Relaxed structures: I41/amd ThCl4(100) on P63/mmc BN(0001)

1 cell of ThCl4(100) on 12 of BN(0001), with [001] along [1-210]; the film is strained by +1.9% and +0.3% in the plane and −0.2% along its normal. The learned potential PET-MAD placed the film on the substrate, for up to three pairs of terminations. DFT then relaxed up to 6 Å on each side of the interface, with the rest of the substrate held and the rest of the film rigid, and the same atoms of each slab alone.

The interface (72 B, 40 Cl, 72 N and 10 Th atoms), relaxed in r2SCAN+rVV10:
194
Lattice="-3.7534 -6.5011 0 7.5069 -4.3341 0 0 0 56" pbc="T T F"
N 2.519 -10.113 7.251
B 1.268 -9.39 7.252
B 3.77 -9.39 7.252
N -1.235 -7.946 7.251
N 1.268 -7.946 7.251
N 3.77 -7.946 7.251
B -2.486 -7.223 7.252
B 0.017 -7.223 7.252
B 2.519 -7.223 7.252
B 5.021 -7.223 7.252
N -2.486 -5.779 7.251
N 0.017 -5.779 7.251
N 2.519 -5.779 7.251
N 5.021 -5.779 7.251
B -1.234 -5.056 7.252
B 1.268 -5.056 7.252
B 3.77 -5.056 7.252
B 6.272 -5.056 7.252
N -1.235 -3.612 7.251
N 1.268 -3.612 7.251
N 3.77 -3.612 7.251
B 0.017 -2.889 7.252
B 2.519 -2.889 7.252
N 0.017 -1.444 7.251
N 3.744 -9.4 10.575
B 1.242 -7.955 10.575
B 3.744 -7.955 10.575
N -0.01 -7.233 10.575
N 2.493 -7.233 10.575
N 4.995 -7.233 10.575
B -2.512 -5.788 10.575
B -0.01 -5.788 10.575
B 2.493 -5.788 10.575
B 4.995 -5.788 10.575
N -1.261 -5.066 10.575
N 1.241 -5.066 10.575
N 3.744 -5.066 10.575
N 6.246 -5.066 10.575
B -1.261 -3.621 10.575
B 1.242 -3.621 10.575
B 3.744 -3.621 10.575
B 6.246 -3.621 10.575
N -0.01 -2.899 10.575
N 2.493 -2.899 10.575
N 4.995 -2.899 10.575
B -0.01 -1.454 10.575
B 2.493 -1.454 10.575
N 1.241 -0.732 10.575
B 3.753 -9.39 13.943
N 1.251 -7.946 13.943
N 3.753 -7.946 13.943
B 0 -7.224 13.943
B 2.502 -7.223 13.943
B 5.005 -7.223 13.943
N -2.502 -5.779 13.943
N 0 -5.779 13.943
N 2.502 -5.779 13.943
N 5.005 -5.779 13.943
B -1.251 -5.056 13.943
B 1.251 -5.056 13.943
B 3.753 -5.056 13.943
B 6.256 -5.056 13.943
N -1.251 -3.612 13.943
N 1.251 -3.612 13.943
N 3.753 -3.612 13.943
N 6.256 -3.612 13.943
B 0 -2.889 13.943
B 2.502 -2.889 13.943
B 5.005 -2.889 13.943
N 0 -1.445 13.943
N 2.502 -1.445 13.943
B 1.251 -0.722 13.943
N 3.753 -9.39 17.179
B 1.251 -7.946 17.179
B 3.753 -7.946 17.179
N 0 -7.224 17.179
N 2.502 -7.223 17.179
N 5.005 -7.223 17.179
B -2.502 -5.779 17.179
B 0 -5.779 17.179
B 2.502 -5.779 17.179
B 5.005 -5.779 17.179
N -1.251 -5.056 17.179
N 1.251 -5.056 17.179
N 3.753 -5.056 17.179
N 6.256 -5.056 17.179
B -1.251 -3.612 17.179
B 1.251 -3.612 17.179
B 3.753 -3.612 17.179
B 6.256 -3.612 17.179
N 0 -2.889 17.179
N 2.502 -2.889 17.179
N 5.005 -2.889 17.179
B 0 -1.445 17.179
B 2.502 -1.445 17.179
N 1.251 -0.722 17.179
N 2.501 -10.105 20.49
B 1.25 -9.383 20.49
B 3.752 -9.383 20.49
N -1.253 -7.938 20.49
N 1.25 -7.938 20.49
N 3.752 -7.938 20.492
B -2.503 -7.216 20.49
B -0.001 -7.216 20.49
B 2.501 -7.216 20.491
B 5.003 -7.216 20.491
N -2.504 -5.771 20.49
N -0.001 -5.771 20.491
N 2.501 -5.771 20.492
N 5.003 -5.771 20.491
B -1.252 -5.049 20.491
B 1.25 -5.049 20.491
B 3.752 -5.049 20.491
B 6.255 -5.049 20.49
N -1.253 -3.604 20.492
N 1.25 -3.604 20.492
N 3.752 -3.604 20.49
B -0.001 -2.882 20.491
B 2.501 -2.882 20.49
N -0.001 -1.437 20.491
B 2.481 -10.096 23.79
N 1.23 -9.374 23.785
N 3.733 -9.374 23.803
B -1.272 -7.929 23.79
B 1.23 -7.929 23.793
B 3.732 -7.929 23.806
N -2.523 -7.207 23.786
N -0.021 -7.207 23.788
N 2.481 -7.207 23.809
N 4.983 -7.207 23.81
B -2.523 -5.763 23.792
B -0.021 -5.762 23.795
B 2.481 -5.762 23.804
B 4.983 -5.762 23.796
N -1.272 -5.04 23.793
N 1.23 -5.039 23.81
N 3.732 -5.04 23.795
N 6.234 -5.04 23.788
B -1.272 -3.595 23.803
B 1.23 -3.595 23.807
B 3.732 -3.595 23.792
N -0.021 -2.872 23.81
N 2.482 -2.872 23.804
B -0.021 -1.427 23.794
Cl -1.313 -6.489 26.979
Cl 5.004 -4.25 26.977
Cl 4.057 -9.191 29.447
Cl 1.189 -7.536 29.438
Cl 2.507 -3.208 29.445
Cl -0.36 -1.553 29.437
Th -1.537 -6.902 29.475
Th 5.234 -3.842 29.474
Cl 3.958 -6.054 30.876
Cl -0.259 -4.69 30.877
Cl -1.747 -7.242 32.167
Cl 5.431 -3.495 32.165
Cl 4.375 -8.57 33.605
Cl 1.536 -6.934 33.612
Th 4.193 -5.647 33.609
Th -0.504 -5.093 33.608
Cl 2.154 -3.8 33.611
Cl -0.689 -2.169 33.608
Cl -1.767 -7.207 35.196
Cl 5.445 -3.529 35.193
Cl 3.869 -6.125 36.267
Cl -0.194 -4.611 36.267
Cl 2.498 -3.153 37.849
Cl 4.031 -9.217 37.855
Cl 1.188 -7.586 37.852
Th -1.437 -6.73 37.853
Th 5.126 -4.01 37.852
Cl -0.341 -1.516 37.856
Cl 3.864 -6.123 39.44
Cl -0.185 -4.613 39.437
Cl -1.761 -7.208 40.511
Cl 5.436 -3.527 40.511
Cl 4.375 -8.57 42.093
Cl 1.536 -6.934 42.099
Th 4.193 -5.647 42.097
Th -0.504 -5.093 42.096
Cl 2.154 -3.8 42.099
Cl -0.689 -2.169 42.096
Cl -1.76 -7.243 43.528
Cl 5.428 -3.485 43.528
Cl 3.959 -6.053 44.838
Cl -0.264 -4.682 44.834
Th -1.54 -6.903 46.216
Th 5.235 -3.834 46.217
Cl 4.062 -9.186 46.263
Cl 1.19 -7.524 46.275
Cl 2.507 -3.214 46.264
Cl -0.366 -1.554 46.298
Cl -1.349 -6.542 48.735
Cl 5.018 -4.171 48.739

The strained slab of I41/amd ThCl4(100) alone (40 Cl and 10 Th atoms), relaxed in r2SCAN+rVV10:
50
Lattice="-3.7534 -6.5011 0 7.5069 -4.3341 0 0 0 35.84" pbc="T T F"
Cl -1.346 -6.549 7.032
Cl 5.034 -4.157 7.027
Cl 4.057 -9.187 9.526
Cl 1.184 -7.527 9.518
Th -1.544 -6.903 9.541
Th 5.232 -3.835 9.54
Cl 2.503 -3.21 9.518
Cl -0.37 -1.552 9.502
Cl 3.955 -6.049 10.944
Cl -0.266 -4.686 10.946
Cl -1.751 -7.243 12.234
Cl 5.428 -3.492 12.233
Cl 4.373 -8.57 13.673
Cl 1.534 -6.934 13.68
Th 4.192 -5.647 13.677
Th -0.506 -5.093 13.676
Cl 2.152 -3.8 13.679
Cl -0.691 -2.169 13.677
Cl -1.768 -7.207 15.264
Cl 5.443 -3.529 15.261
Cl 3.868 -6.125 16.335
Cl -0.196 -4.611 16.335
Cl 4.029 -9.217 17.923
Cl 1.186 -7.586 17.92
Th -1.439 -6.73 17.921
Th 5.124 -4.01 17.92
Cl 2.497 -3.153 17.917
Cl -0.343 -1.516 17.924
Cl 3.862 -6.124 19.508
Cl -0.187 -4.613 19.505
Cl -1.763 -7.208 20.579
Cl 5.434 -3.527 20.579
Cl 4.373 -8.57 22.161
Cl 1.534 -6.934 22.167
Th 4.192 -5.647 22.165
Th -0.506 -5.093 22.164
Cl 2.152 -3.8 22.166
Cl -0.691 -2.169 22.164
Cl -1.762 -7.243 23.596
Cl 5.426 -3.485 23.596
Cl 3.957 -6.053 24.906
Cl -0.265 -4.682 24.902
Cl 4.06 -9.186 26.331
Cl 1.189 -7.524 26.343
Th -1.542 -6.903 26.284
Th 5.233 -3.834 26.285
Cl 2.505 -3.214 26.331
Cl -0.368 -1.554 26.366
Cl -1.35 -6.542 28.803
Cl 5.016 -4.171 28.808
